Relaxed structures from a DFT study of interstitial H in amorphous In-Zn oxide (In:Zn = 2:1)

They can include metastable forms and reference structures, such as a clean host or a free molecule. Learned potentials proposed many of the starting structures, and made any amorphous part.

A periodic cell (HIn48O96Zn24, charge +1), relaxed in r2SCAN:
169
Lattice="13.0828 0 0 0 13.0828 0 0 0 13.0828" pbc="T T T"
In 8.339 7.778 0.012
Zn 9.705 3.785 0.111
O 10.534 1.977 0.273
O 6.046 8.101 0.52
O 0.396 2.854 0.577
O 0.134 7.8 0.632
O 4.626 11.365 0.609
O 5.551 1.146 0.738
O 11.103 4.965 0.837
O 3.114 3.209 0.93
O 8.021 3.256 0.935
O 3.14 8.909 0.898
O 8.566 0.163 1.03
O 10.512 7.915 1.05
In 6.213 10.167 1.026
O 0.41 11.041 0.985
O 8.231 9.667 1.055
O 2.344 0.158 1.173
O 10.741 10.863 1.208
O 5.37 5.549 1.355
O 8.243 6.362 1.529
Zn 4.247 13.025 1.58
Zn 1.799 1.901 1.676
O 1.235 5.25 1.773
H 2.822 9.312 1.751
In 7.225 1.547 1.923
In 3.396 5.055 2.011
Zn 10.185 1.389 2.107
In 12.662 3.942 2.22
In 7.146 4.69 2.165
Zn 0.391 6.981 2.348
Zn 1.876 11.755 2.271
In 10.183 6.201 2.395
In 5.498 7.52 2.51
In 9.846 9.402 2.471
In 12.109 11.548 2.547
O 11.069 2.916 2.984
O 3.637 6.885 3.126
O 5.855 9.575 3.155
O 2.417 10.2 3.209
O 11.09 0.116 3.318
O 6.421 3.017 3.3
O 0.962 2.396 3.42
O 12.063 5.748 3.357
O 4.759 12.649 3.412
O 8.785 10.793 3.642
O 8.511 1.182 3.7
O 0.587 12.221 3.738
O 9.024 4.907 3.764
O 6.394 6.066 3.82
O 11.724 9.829 3.786
O 3.631 4.102 3.858
O 9.606 7.802 3.889
O 0.807 7.77 4.041
In 4.236 10.734 4.179
Zn 0.701 9.849 4.252
In 12.858 0.931 4.401
In 9.44 12.549 4.497
Zn 2.278 3.098 4.735
In 10.381 3.677 4.771
In 8.169 6.554 4.769
Zn 4.362 0.638 4.9
In 2.701 7.364 4.878
In 7.308 2.305 5.037
In 5.057 4.956 4.99
In 7.452 10.086 5.011
Zn 10.75 8.898 5.223
In 12.927 6.169 5.259
O 3.637 9.097 5.433
O 11.61 2.129 5.595
O 6.994 8.09 5.727
O 1.246 4.404 5.793
O 3.371 12.009 5.827
O 5.992 1.031 6.031
O 3.388 1.97 5.991
O 5.723 10.555 6.09
O 8.024 12.07 6.083
O 8.991 2.813 6.246
O 6.305 3.883 6.249
O 11.574 4.779 6.187
O 0.591 10.283 6.249
O 10.812 12.39 6.236
O 4.098 6.328 6.278
O 0.552 0.654 6.449
O 11.674 7.62 6.359
O 9.235 9.549 6.372
O 1.374 7.022 6.555
O 8.716 6.051 6.71
In 5.2 8.413 6.795
In 12.932 3.192 6.904
In 2.629 10.29 6.92
Zn 12.696 11.979 6.872
In 2.498 0.363 7.127
In 10.3 1.278 7.08
Zn 0.119 8.512 7.164
In 6.135 12.312 7.187
In 5.152 2.422 7.535
In 2.389 5.421 7.527
In 8.322 8.051 7.518
In 9.36 11.353 7.598
In 7.979 4.253 7.698
In 10.85 6.088 7.715
O 3.727 8.967 8.092
O 4.565 0.383 8.221
O 11.694 2.142 8.363
O 1.069 3.907 8.47
O 3.914 3.924 8.493
O 2.389 11.639 8.503
O 9.464 0.171 8.576
O 6.965 2.623 8.641
O 6.553 8.417 8.574
O 9.893 4.449 8.711
O 9.6 7.286 8.943
O 0.809 8.97 8.855
O 12.562 12.147 8.911
O 12.514 6.143 8.961
O 7.17 11.627 8.966
O 1.953 1.097 9.167
O 10.128 10.263 9.161
Zn 2.44 2.904 9.397
O 2.605 6.35 9.48
In 12.979 1.063 9.649
O 7.347 5.253 9.597
In 0.967 10.761 9.818
Zn 8.132 0.06 9.943
Zn 10.63 3.099 9.884
Zn 13 4.569 9.958
Zn 6.819 7.049 10.031
In 3.684 8.223 9.967
In 3.479 12.817 9.968
In 0.624 7.377 10.206
Zn 9.199 5.487 10.315
In 4.06 5.004 10.424
In 6.689 10.134 10.387
In 10.042 8.553 10.492
In 11.072 11.614 10.494
In 7.175 3.224 10.647
O 12.363 2.936 10.748
O 4.662 9.95 10.784
O 5.05 6.825 10.856
O 7.786 8.46 11.077
O 2.745 3.492 11.216
O 9.225 3.556 11.227
O 7.409 1.227 11.32
O 12.005 8.096 11.266
O 2.133 8.637 11.341
O 2.264 11.705 11.332
O 4.533 0.722 11.365
O 12.76 10.769 11.415
O 9.562 12.682 11.371
O 12.696 0.36 11.582
O 5.471 3.906 11.577
O 0.314 5.633 11.621
O 9.677 6.639 11.765
O 10.186 10.024 11.927
O 6.997 11.294 12.207
Zn 6.102 13.037 12.251
Zn 9.052 1.212 12.409
In 3.362 10.293 12.413
Zn 12.226 1.991 12.492
In 4.326 2.435 12.523
In 11.679 6.53 12.647
Zn 0.721 12.22 12.552
In 1.594 4.402 12.777
Zn 4.996 6.588 12.814
O 3.083 6.001 12.901
In 12.073 9.565 13.01
Zn 1.973 7.594 13.075
In 9.025 11.407 13.05

A periodic cell (HIn48O96Zn24, charge +1), relaxed in r2SCAN:
169
Lattice="13.0828 0 0 0 13.0828 0 0 0 13.0828" pbc="T T T"
In 8.981 11.326 0.022
Zn 9.629 3.759 0.053
O 10.466 1.949 0.315
O 0.354 2.844 0.515
O 0.079 7.72 0.477
O 5.913 8.126 0.551
O 5.444 1.087 0.745
O 2.989 8.828 0.729
O 4.492 11.307 0.707
O 7.916 3.235 0.82
O 11.05 4.925 0.775
O 3.102 3.207 0.883
O 8.45 0.114 1.02
In 6.135 10.157 1.035
O 0.408 10.774 0.987
O 10.521 7.92 1.134
O 8.137 9.663 1.17
O 10.765 10.893 1.179
O 2.145 0.145 1.282
O 5.21 5.559 1.325
O 8.212 6.337 1.368
Zn 4.106 12.978 1.598
Zn 1.772 2.003 1.666
O 1.249 5.235 1.657
Zn 1.875 9.878 1.834
In 7.165 1.53 1.892
In 7.056 4.699 2.029
Zn 10.116 1.296 2.138
In 12.597 3.933 2.129
In 3.328 4.981 2.094
H 1.69 12.822 2.062
Zn 0.245 6.889 2.181
In 10.105 6.207 2.343
In 5.407 7.507 2.505
In 9.771 9.482 2.522
In 12.191 11.421 2.607
O 11.222 2.711 3.055
O 6.408 3.009 3.212
O 5.796 9.55 3.186
O 11.963 5.64 3.291
O 11.058 13.07 3.303
O 0.962 2.519 3.383
O 3.668 6.764 3.372
O 4.602 12.759 3.44
O 0.662 12.528 3.461
O 2.462 10.055 3.594
O 8.551 1.214 3.653
O 9.018 4.84 3.693
O 6.377 6.029 3.726
O 8.594 10.907 3.668
O 3.7 3.924 3.84
O 0.609 7.66 3.825
O 11.378 9.952 3.823
O 9.422 7.829 3.9
In 12.689 1.111 4.234
In 4.375 10.85 4.342
In 2.469 7.988 4.552
In 9.434 12.546 4.561
Zn 4.393 0.964 4.75
In 10.403 3.668 4.737
In 8.115 6.443 4.746
Zn 1.413 11.33 4.707
Zn 2.227 3.139 4.767
In 7.338 9.857 4.848
In 7.352 2.409 4.967
In 4.946 5.072 4.954
In 12.954 6.179 5.164
Zn 10.644 8.902 5.232
O 11.503 2.081 5.645
O 3.85 9.119 5.59
O 6.889 7.99 5.727
O 1.221 4.465 5.79
O 3.038 11.857 5.792
O 5.959 1.19 5.924
O 5.929 10.983 5.855
O 3.353 2.014 6.003
O 11.598 4.784 6.115
O 8.986 2.867 6.243
O 6.316 3.987 6.168
O 0.596 0.742 6.337
O 11.63 7.636 6.285
O 0.617 10.474 6.297
O 10.859 12.34 6.304
O 1.424 7.214 6.363
O 9.065 9.655 6.367
O 8.327 12.806 6.43
O 4.153 6.187 6.492
O 8.725 6.051 6.673
In 12.904 3.14 6.874
In 5.107 8.02 6.897
Zn 12.694 12.131 6.947
Zn 0.059 8.632 6.958
In 2.522 0.356 7.106
In 10.143 1.207 7.118
In 2.6 10.137 7.122
In 6.305 12.551 7.163
In 2.314 5.525 7.444
In 5.144 2.524 7.477
In 8.272 8.044 7.467
In 10.843 6.085 7.633
In 7.976 4.257 7.662
In 9.376 11.365 7.656
O 4.583 0.395 8.15
O 3.8 8.903 8.187
O 11.664 2.104 8.338
O 1.074 3.864 8.413
O 3.942 3.938 8.521
O 6.523 8.326 8.545
O 6.985 2.58 8.575
O 2.419 11.597 8.585
O 9.911 4.465 8.68
O 0.783 9.036 8.682
O 12.567 6.099 8.795
O 9.618 7.331 8.844
O 9.756 0.105 8.879
O 7.256 11.602 8.938
O 12.689 12.218 8.945
O 1.986 1.085 9.131
O 10.209 10.33 9.229
Zn 2.496 2.895 9.3
O 2.537 6.358 9.427
O 7.363 5.206 9.566
In 13.04 1.144 9.663
Zn 10.611 3.049 9.816
Zn 13.006 4.541 9.869
In 0.925 10.696 9.897
In 3.474 12.779 9.947
Zn 6.817 6.985 10.018
In 0.583 7.39 10.018
In 3.678 8.177 10.033
Zn 8.174 13.062 10.003
Zn 9.207 5.441 10.282
In 10.064 8.575 10.393
In 6.674 10.107 10.37
In 11.093 11.895 10.373
In 3.958 5.007 10.479
In 7.152 3.181 10.595
O 12.344 2.934 10.736
O 5.051 6.796 10.829
O 4.643 9.972 10.759
O 7.72 8.41 11.027
O 11.994 8.063 11.141
O 2.705 3.379 11.181
O 9.214 3.486 11.166
O 1.992 8.723 11.158
O 7.385 1.179 11.301
O 4.502 0.632 11.378
O 12.553 10.758 11.419
O 2.175 11.709 11.39
O 5.446 3.857 11.524
O 0.288 5.597 11.517
O 9.523 12.554 11.499
O 12.633 0.336 11.578
O 9.701 6.601 11.693
O 9.884 9.611 12.15
O 6.923 11.238 12.234
Zn 6.092 13.009 12.274
Zn 8.998 1.157 12.441
In 3.353 10.284 12.366
Zn 12.136 1.973 12.481
In 4.314 2.402 12.473
O 3.038 5.972 12.536
In 11.668 6.443 12.512
Zn 0.59 12.103 12.571
In 1.571 4.367 12.69
Zn 4.908 6.657 12.8
Zn 1.897 7.535 12.832
In 8.494 7.893 13.025
In 11.906 9.463 12.979

A periodic cell (HIn48O96Zn24, charge +1), relaxed in HSE06:
169
Lattice="13.0828 0 0 0 13.0828 0 0 0 13.0828" pbc="T T T"
In 8.971 11.321 0.015
Zn 9.646 3.742 0.064
O 10.487 1.934 0.299
O 0.359 2.865 0.494
O 0.043 7.753 0.5
O 5.858 8.135 0.573
O 4.605 11.393 0.602
O 5.455 1.13 0.749
O 2.946 9.024 0.71
O 11.045 4.948 0.775
O 3.102 3.239 0.862
O 7.952 3.237 0.879
O 8.448 0.113 1.021
In 6.131 10.14 1.049
O 0.343 10.828 0.979
O 10.495 7.925 1.153
O 8.127 9.659 1.154
O 10.73 10.887 1.188
O 2.19 0.179 1.338
O 5.279 5.536 1.356
O 8.205 6.35 1.386
Zn 4.138 12.985 1.609
Zn 1.775 2.043 1.66
O 1.164 5.191 1.71
Zn 1.841 10.023 1.846
In 7.172 1.539 1.897
In 3.304 5.093 2.018
Zn 10.124 1.298 2.14
In 12.568 3.916 2.128
In 7.081 4.695 2.07
H 1.705 12.863 2.098
Zn 0.212 6.862 2.184
In 10.089 6.21 2.35
In 5.433 7.491 2.519
In 9.745 9.478 2.526
In 12.145 11.432 2.615
O 11.159 2.749 3.041
O 3.609 6.88 3.237
O 5.811 9.543 3.187
O 11.062 0.009 3.343
O 6.431 3.003 3.254
O 11.915 5.632 3.315
O 0.93 2.491 3.386
O 0.648 12.492 3.432
O 4.64 12.707 3.438
O 2.468 10.089 3.599
O 8.523 1.169 3.656
O 9.006 4.862 3.717
O 8.58 10.887 3.687
O 3.636 4.035 3.792
O 6.357 6.027 3.775
O 0.576 7.678 3.813
O 11.334 9.973 3.829
O 9.397 7.838 3.912
In 12.737 1.066 4.285
In 4.394 10.815 4.336
In 2.443 8.027 4.491
In 9.421 12.526 4.556
Zn 2.211 3.177 4.729
In 10.411 3.686 4.73
Zn 1.442 11.38 4.733
Zn 4.402 0.892 4.762
In 8.107 6.453 4.762
In 7.337 9.849 4.873
In 7.373 2.356 4.985
In 4.979 4.967 4.955
In 12.924 6.218 5.145
Zn 10.62 8.901 5.238
O 11.588 2.136 5.649
O 3.843 9.089 5.574
O 6.875 7.992 5.733
O 1.181 4.489 5.775
O 3.1 11.858 5.797
O 5.971 1.148 5.936
O 3.339 1.989 5.945
O 5.919 10.951 5.868
O 11.55 4.847 6.12
O 0.622 0.527 6.241
O 9.023 2.833 6.229
O 6.34 3.927 6.18
O 1.426 7.216 6.322
O 11.635 7.657 6.299
O 0.682 10.435 6.304
O 10.851 12.339 6.302
O 9.042 9.64 6.402
O 8.314 12.752 6.419
O 4.163 6.114 6.467
O 8.696 6.052 6.689
In 12.84 3.298 6.898
In 5.074 7.958 6.872
Zn 12.692 12.046 6.942
Zn 0.099 8.622 6.967
In 2.521 0.36 7.077
In 10.202 1.197 7.099
In 2.664 10.158 7.11
In 6.309 12.503 7.165
In 2.292 5.571 7.4
In 5.195 2.46 7.483
In 8.229 8.033 7.48
In 8.002 4.246 7.663
In 10.837 6.137 7.659
In 9.376 11.364 7.655
O 4.589 0.384 8.146
O 3.751 8.825 8.162
O 11.685 2.124 8.313
O 1.088 3.913 8.389
O 3.99 3.828 8.497
O 6.47 8.236 8.527
O 7.032 2.572 8.57
O 2.438 11.6 8.582
O 9.92 4.489 8.68
O 0.743 9.022 8.722
O 12.563 6.111 8.816
O 9.6 7.361 8.844
O 9.765 0.11 8.855
O 7.247 11.578 8.946
O 12.683 12.206 8.939
O 1.961 1.107 9.089
O 10.191 10.336 9.234
Zn 2.463 2.918 9.305
O 2.592 6.295 9.4
In 13.021 1.133 9.631
O 7.352 5.19 9.569
Zn 10.624 3.073 9.81
Zn 13.051 4.56 9.891
In 0.927 10.701 9.869
In 3.445 12.836 9.929
Zn 6.788 6.972 10.041
In 0.578 7.394 10.049
In 3.676 8.132 10.023
Zn 8.193 13.031 10.004
In 4.097 4.929 10.317
Zn 9.186 5.439 10.297
In 10.073 8.578 10.395
In 6.686 10.108 10.403
In 11.098 11.878 10.363
In 7.19 3.14 10.585
O 12.362 2.932 10.701
O 4.663 9.902 10.741
O 5.008 6.731 10.865
O 7.704 8.398 11.035
O 2.739 3.496 11.161
O 9.221 3.489 11.166
O 11.981 8.06 11.156
O 2.009 8.641 11.153
O 7.396 1.155 11.297
O 4.46 0.654 11.386
O 12.554 10.74 11.396
O 2.173 11.705 11.354
O 12.632 0.337 11.537
O 5.481 3.812 11.487
O 0.306 5.619 11.534
O 9.545 12.535 11.495
O 9.708 6.606 11.696
O 9.881 9.604 12.149
O 6.949 11.245 12.206
In 3.413 10.347 12.322
Zn 6.064 13.007 12.289
Zn 9.009 1.127 12.448
Zn 12.161 1.978 12.458
In 4.318 2.429 12.482
In 11.672 6.456 12.525
Zn 0.565 12.086 12.529
In 1.588 4.411 12.711
Zn 4.909 6.613 12.832
O 3.001 6.039 12.934
Zn 1.899 7.639 12.917
In 8.523 7.889 13.029
In 11.888 9.477 12.983

A periodic cell (HIn48O96Zn24, charge +1), relaxed in r2SCAN:
169
Lattice="13.0828 0 0 0 13.0828 0 0 0 13.0828" pbc="T T T"
Zn 9.614 3.793 0.061
O 10.477 2 0.317
O 0.362 2.883 0.529
O 0.072 7.752 0.489
O 5.996 8.095 0.529
O 5.449 1.084 0.731
O 3.033 8.794 0.74
O 4.512 11.283 0.713
O 7.905 3.234 0.822
O 11.042 4.954 0.777
O 3.106 3.219 0.892
O 8.479 0.143 0.985
O 10.444 7.936 1.01
O 8.193 9.672 1.03
In 6.181 10.163 0.991
O 0.454 10.776 0.996
O 10.786 10.901 1.153
O 2.153 0.146 1.266
O 5.198 5.571 1.33
O 8.199 6.271 1.386
Zn 4.122 12.966 1.58
Zn 1.769 2.007 1.657
O 1.256 5.265 1.66
Zn 1.908 9.858 1.831
In 7.169 1.518 1.879
Zn 10.13 1.32 2.122
In 12.599 3.956 2.135
In 7.026 4.667 2.056
In 3.322 4.987 2.113
H 1.702 12.824 2.052
Zn 0.258 6.913 2.187
In 10.106 6.225 2.331
In 5.398 7.512 2.495
In 9.771 9.493 2.455
In 12.211 11.428 2.587
O 11.226 2.729 3.058
O 5.818 9.546 3.146
O 6.385 2.977 3.212
O 11.962 5.671 3.284
O 11.071 13.08 3.274
O 0.965 2.521 3.379
O 3.671 6.773 3.385
O 4.606 12.756 3.427
O 0.674 12.533 3.455
O 8.553 1.217 3.627
O 2.472 10.052 3.597
O 8.579 10.906 3.592
O 9.019 4.846 3.691
O 6.371 6.033 3.726
O 0.612 7.67 3.838
O 9.426 7.827 3.836
O 11.375 9.941 3.77
O 3.702 3.944 3.86
In 12.695 1.109 4.238
In 4.38 10.847 4.327
In 9.434 12.537 4.507
In 2.471 7.993 4.568
Zn 4.386 0.958 4.739
In 10.401 3.679 4.736
In 8.119 6.455 4.73
Zn 1.416 11.335 4.707
Zn 2.223 3.141 4.766
In 7.352 9.866 4.822
In 7.348 2.393 4.961
In 4.942 5.098 4.974
In 12.957 6.183 5.169
Zn 10.667 8.894 5.183
O 11.516 2.101 5.641
O 3.856 9.123 5.594
O 6.901 8.001 5.72
O 1.222 4.467 5.793
O 5.927 10.963 5.839
O 3.047 11.861 5.784
O 5.949 1.187 5.921
O 3.344 2.009 5.989
O 11.602 4.792 6.115
O 8.981 2.864 6.226
O 6.312 3.985 6.159
O 10.865 12.349 6.25
O 0.582 0.717 6.327
O 11.628 7.645 6.283
O 9.08 9.652 6.294
O 0.622 10.474 6.298
O 8.302 12.763 6.347
O 1.423 7.214 6.373
O 4.169 6.216 6.521
O 8.734 6.061 6.654
In 12.904 3.146 6.892
In 5.134 8.056 6.904
Zn 0.057 8.637 6.972
Zn 12.678 12.121 6.965
In 2.508 0.359 7.096
In 10.157 1.211 7.089
In 2.609 10.143 7.12
In 6.298 12.542 7.144
In 2.32 5.527 7.448
In 8.314 8.07 7.446
In 5.13 2.524 7.473
In 7.968 4.265 7.644
In 10.84 6.084 7.631
In 9.38 11.375 7.592
O 4.571 0.409 8.139
O 3.85 8.96 8.206
O 11.667 2.089 8.34
O 1.058 3.905 8.421
O 3.912 3.927 8.516
O 6.576 8.373 8.549
O 6.971 2.597 8.566
O 2.426 11.622 8.57
O 9.901 4.45 8.662
O 0.816 9.039 8.684
O 9.721 0.086 8.793
O 12.539 6.117 8.823
O 9.589 7.288 8.859
O 7.239 11.633 8.922
O 12.624 12.168 8.971
O 1.936 1.091 9.117
O 10.174 10.228 9.095
Zn 2.446 2.898 9.312
O 2.539 6.369 9.425
O 7.353 5.226 9.546
In 12.978 1.082 9.702
Zn 10.599 3.049 9.812
Zn 12.98 4.549 9.888
In 0.972 10.72 9.885
In 3.463 12.839 9.938
Zn 8.196 0.031 9.963
Zn 6.828 7.014 10.001
In 0.572 7.405 10.03
In 3.678 8.164 10.027
Zn 9.201 5.447 10.259
In 6.69 10.131 10.336
In 10.005 8.543 10.415
In 11.033 11.649 10.416
In 3.958 5.007 10.463
In 7.138 3.208 10.581
O 12.316 2.937 10.738
O 5.071 6.789 10.817
O 4.697 9.886 10.809
O 7.761 8.445 11.048
O 11.97 8.083 11.144
O 2.701 3.392 11.183
O 9.2 3.512 11.168
O 2.002 8.72 11.169
O 4.521 0.689 11.348
O 7.393 1.211 11.277
O 12.689 10.797 11.434
O 2.262 11.71 11.379
O 9.584 12.679 11.442
O 5.444 3.886 11.533
O 0.271 5.622 11.53
O 12.788 0.393 11.665
O 9.657 6.619 11.692
O 10.095 9.981 11.881
O 6.945 11.281 12.193
Zn 6.107 13.046 12.231
Zn 9.015 1.232 12.409
In 3.381 10.257 12.365
Zn 12.153 1.991 12.497
In 4.316 2.425 12.48
O 3.038 5.983 12.514
In 11.64 6.482 12.524
Zn 0.709 12.147 12.607
In 1.57 4.389 12.688
Zn 4.908 6.641 12.786
Zn 1.892 7.537 12.838
In 11.953 9.514 12.943
In 8.339 7.786 13.049
In 9.016 11.403 13.043

A periodic cell (HIn48O96Zn24, charge +1), relaxed in HSE06:
169
Lattice="13.0828 0 0 0 13.0828 0 0 0 13.0828" pbc="T T T"
Zn 9.638 3.784 0.074
O 10.504 1.99 0.275
O 0.388 2.886 0.508
O 0.062 7.777 0.514
O 6.003 8.088 0.526
O 4.659 11.402 0.559
O 5.471 1.129 0.746
O 3.013 9.01 0.703
O 11.05 4.974 0.786
O 3.123 3.253 0.877
O 7.959 3.251 0.901
O 8.52 0.161 0.985
O 10.445 7.947 1.021
O 8.19 9.674 0.992
In 6.179 10.143 1.033
O 0.384 10.829 0.983
O 10.743 10.898 1.164
O 2.229 0.173 1.341
O 5.297 5.553 1.377
O 8.205 6.307 1.447
Zn 4.181 12.964 1.617
Zn 1.801 2.04 1.656
O 1.175 5.202 1.722
Zn 1.873 9.993 1.82
In 7.189 1.534 1.881
In 3.318 5.102 2.031
Zn 10.137 1.311 2.092
In 12.584 3.913 2.135
In 7.078 4.676 2.135
H 1.735 12.862 2.101
Zn 0.239 6.86 2.183
In 10.115 6.229 2.347
In 5.424 7.511 2.509
In 9.726 9.484 2.465
In 12.166 11.445 2.583
O 11.157 2.749 3.032
O 5.75 9.548 3.085
O 3.57 6.923 3.179
O 11.075 0.026 3.291
O 6.417 2.974 3.252
O 11.912 5.593 3.343
O 0.954 2.498 3.381
O 0.654 12.516 3.414
O 4.695 12.652 3.442
O 2.423 10.09 3.59
O 8.515 10.847 3.57
O 8.501 1.135 3.653
O 8.988 4.888 3.725
O 3.652 4.095 3.829
O 6.346 6.066 3.805
O 0.512 7.693 3.82
O 9.512 7.797 3.83
O 11.289 10.036 3.806
In 12.735 1.082 4.263
In 4.381 10.742 4.284
In 9.43 12.473 4.445
In 2.395 8.017 4.463
Zn 2.246 3.167 4.724
In 10.426 3.741 4.704
In 8.121 6.544 4.732
Zn 1.424 11.401 4.727
Zn 4.413 0.785 4.811
In 7.355 2.334 4.975
In 4.992 5.009 5.009
In 7.445 10.101 5.11
In 12.934 6.202 5.159
Zn 10.699 8.865 5.183
O 3.766 9.061 5.547
O 11.652 2.213 5.627
O 6.939 8.103 5.716
O 1.225 4.487 5.781
O 3.092 11.892 5.757
O 3.357 1.955 5.93
O 6.017 1.074 5.983
O 5.705 10.763 6.006
O 11.567 4.852 6.142
O 8.071 12.104 6.111
O 0.584 0.494 6.23
O 9.027 2.834 6.177
O 6.325 3.887 6.176
O 10.792 12.434 6.232
O 1.432 7.202 6.315
O 11.663 7.64 6.307
O 0.66 10.45 6.308
O 9.187 9.555 6.387
O 4.234 6.188 6.516
O 8.693 6.06 6.659
In 5.13 8.094 6.835
In 12.886 3.333 6.921
In 10.302 1.31 7.046
Zn 0.117 8.62 6.975
Zn 12.64 12.045 6.953
In 2.477 0.365 7.073
In 2.675 10.188 7.073
In 6.207 12.395 7.188
In 2.347 5.589 7.397
In 5.19 2.433 7.485
In 8.283 8.03 7.48
In 7.988 4.254 7.636
In 9.391 11.386 7.589
In 10.844 6.132 7.667
O 4.54 0.388 8.145
O 3.803 8.911 8.16
O 11.733 2.129 8.331
O 1.101 3.975 8.411
O 3.972 3.816 8.483
O 6.535 8.323 8.535
O 2.412 11.639 8.546
O 9.467 0.212 8.553
O 7.009 2.609 8.575
O 9.904 4.464 8.652
O 0.759 9.016 8.728
O 12.527 6.12 8.873
O 9.584 7.294 8.889
O 7.161 11.628 8.962
O 12.559 12.163 8.97
O 1.904 1.12 9.088
O 10.121 10.28 9.139
Zn 2.432 2.925 9.321
O 2.617 6.309 9.393
O 7.339 5.227 9.544
In 12.966 1.068 9.69
Zn 10.626 3.103 9.826
In 0.967 10.722 9.833
Zn 8.153 0.043 9.938
Zn 13.052 4.566 9.927
In 3.424 12.89 9.926
Zn 6.79 7.017 10.014
In 3.674 8.129 9.991
In 0.547 7.415 10.08
In 4.107 4.936 10.293
Zn 9.177 5.469 10.262
In 9.98 8.55 10.442
In 6.696 10.134 10.372
In 11.062 11.584 10.488
In 7.181 3.19 10.579
O 12.345 2.933 10.716
O 4.704 9.838 10.762
O 5.029 6.74 10.852
O 7.759 8.444 11.048
O 2.745 3.519 11.165
O 9.211 3.536 11.172
O 11.929 8.073 11.173
O 2.02 8.623 11.154
O 7.384 1.211 11.293
O 2.256 11.707 11.326
O 4.469 0.712 11.364
O 12.729 10.731 11.42
O 9.59 12.687 11.36
O 5.484 3.863 11.508
O 12.765 0.362 11.63
O 0.293 5.646 11.564
O 9.635 6.627 11.72
O 10.122 10.014 11.88
O 6.99 11.299 12.158
In 3.457 10.336 12.308
Zn 6.062 13.031 12.253
Zn 9.031 1.213 12.389
Zn 12.194 1.989 12.479
In 4.336 2.457 12.492
In 11.632 6.497 12.548
Zn 0.685 12.107 12.56
In 1.599 4.434 12.717
Zn 4.932 6.581 12.818
O 3.021 6.044 12.944
Zn 1.919 7.642 12.917
In 11.932 9.505 12.977
In 9.004 11.415 13.021
In 8.315 7.773 13.071
